Relaxed surfaces of Zr2Fe3Ir (P63/mmc)

Miller indices refer to the conventional cell with roughly a = 5.0 Å, c = 8.5 Å. A slab's termination, or an adsorbate's site, needn't be the most stable one. Unless it was free, the lattice is the bulk crystal's, which may come from another functional.

A (10-10) slab (12 Fe, 4 Ir and 8 Zr atoms), relaxed in RPBE:
24
Lattice="5.0012 0 0 0 8.5146 0 0 0 22.305" pbc="T T F"
Zr 0 4.786 7.633
Fe 2.501 6.386 7.643
Zr 0 7.986 7.633
Fe 1.15 2.129 8.406
Fe 3.851 2.129 8.406
Ir 2.501 0.027 8.853
Ir 2.501 4.23 8.853
Fe 1.193 6.386 9.702
Fe 3.808 6.386 9.702
Zr 0 0.554 10.485
Fe 2.501 2.129 10.513
Zr 0 3.704 10.485
Zr 2.501 4.811 11.819
Fe 0 6.386 11.792
Zr 2.501 7.961 11.819
Fe 1.307 2.129 12.602
Fe 3.694 2.129 12.602
Ir 0 4.284 13.451
Ir 0 8.488 13.451
Fe 1.35 6.386 13.899
Fe 3.651 6.386 13.899
Zr 2.501 0.528 14.672
Fe 0 2.129 14.662
Zr 2.501 3.729 14.672

A (10-10) slab with O added as an adsorbate (24 Fe, 8 Ir, 1 O and 16 Zr atoms, net moment 0.2 μB), relaxed in RPBE with the first 24 atoms held:
49
Lattice="5.0012 8.5146 0 -5.0012 8.5146 0 0 0 22.305" pbc="T T F"
Zr 0 4.786 6.383
Fe -2.501 6.386 6.393
Fe 2.501 6.386 6.393
Zr 0 7.986 6.383
Zr 0 13.3 6.383
Zr 0 16.501 6.383
Fe -1.15 2.129 7.156
Fe 1.15 2.129 7.156
Fe -1.15 10.643 7.156
Fe 1.15 10.643 7.156
Ir -2.501 8.542 7.603
Ir 2.501 8.542 7.603
Ir -2.501 12.745 7.603
Ir 2.501 12.745 7.603
Fe -1.193 6.386 8.452
Fe 1.193 6.386 8.452
Fe -1.193 14.901 8.452
Fe 1.193 14.901 8.452
Zr 0 0.554 9.235
Zr 0 3.704 9.235
Zr 0 9.068 9.235
Zr 0 12.218 9.235
Fe -2.501 10.643 9.263
Fe 2.501 10.643 9.263
Fe 0.003 6.399 10.537
Fe 0.003 14.887 10.537
Zr -2.501 4.792 10.596
Zr 2.511 4.826 10.558
Zr -2.49 7.946 10.558
Zr 2.5 7.98 10.596
Fe 3.723 10.643 11.332
Fe -3.723 10.643 11.382
Fe -1.315 10.643 11.358
Fe 1.333 10.643 11.389
Ir 0.005 4.304 12.128
Ir 0.005 16.983 12.129
Ir 0.012 8.485 12.21
Ir 0.012 12.801 12.211
Fe -3.647 6.387 12.659
Fe -1.344 6.39 12.663
Fe 1.354 6.385 12.658
Fe 3.658 6.382 12.664
Zr -2.561 9.05 13.406
Fe -0.043 10.643 13.391
Zr -2.562 12.236 13.406
Fe -0.037 2.129 13.54
Zr 2.588 9.078 13.509
Zr 2.589 12.208 13.509
O 3.297 10.643 14.67

A (10-10) slab (24 Fe, 8 Ir and 16 Zr atoms), relaxed in RPBE with the first 24 atoms held:
48
Lattice="5.0012 8.5146 0 -5.0012 8.5146 0 0 0 22.305" pbc="T T F"
Zr 0 4.786 6.383
Fe -2.501 6.386 6.393
Fe 2.501 6.386 6.393
Zr 0 7.986 6.383
Zr 0 13.3 6.383
Zr 0 16.501 6.383
Fe -1.15 2.129 7.156
Fe 1.15 2.129 7.156
Fe -1.15 10.643 7.156
Fe 1.15 10.643 7.156
Ir -2.501 8.542 7.603
Ir 2.501 8.542 7.603
Ir -2.501 12.745 7.603
Ir 2.501 12.745 7.603
Fe -1.193 6.386 8.452
Fe 1.193 6.386 8.452
Fe -1.193 14.901 8.452
Fe 1.193 14.901 8.452
Zr 0 0.554 9.235
Zr 0 3.704 9.235
Zr 0 9.068 9.235
Zr 0 12.218 9.235
Fe -2.501 10.643 9.263
Fe 2.501 10.643 9.263
Fe 0 6.386 10.543
Fe 0 14.901 10.543
Zr -2.501 4.812 10.569
Zr 2.501 4.812 10.569
Zr -2.501 7.96 10.569
Zr 2.501 7.959 10.569
Fe -3.693 10.643 11.351
Fe -1.306 10.643 11.351
Fe 1.306 10.643 11.351
Fe 3.694 10.643 11.35
Ir 0 4.283 12.202
Ir 0 8.488 12.201
Ir 0 12.799 12.201
Ir 0 17.003 12.202
Fe -1.351 6.385 12.65
Fe -3.651 6.387 12.651
Fe 1.35 6.385 12.65
Fe 3.65 6.387 12.65
Fe -0.001 2.129 13.408
Zr -2.498 9.043 13.424
Zr 2.499 9.042 13.422
Fe 0.001 10.643 13.411
Zr -2.499 12.244 13.424
Zr 2.499 12.245 13.422
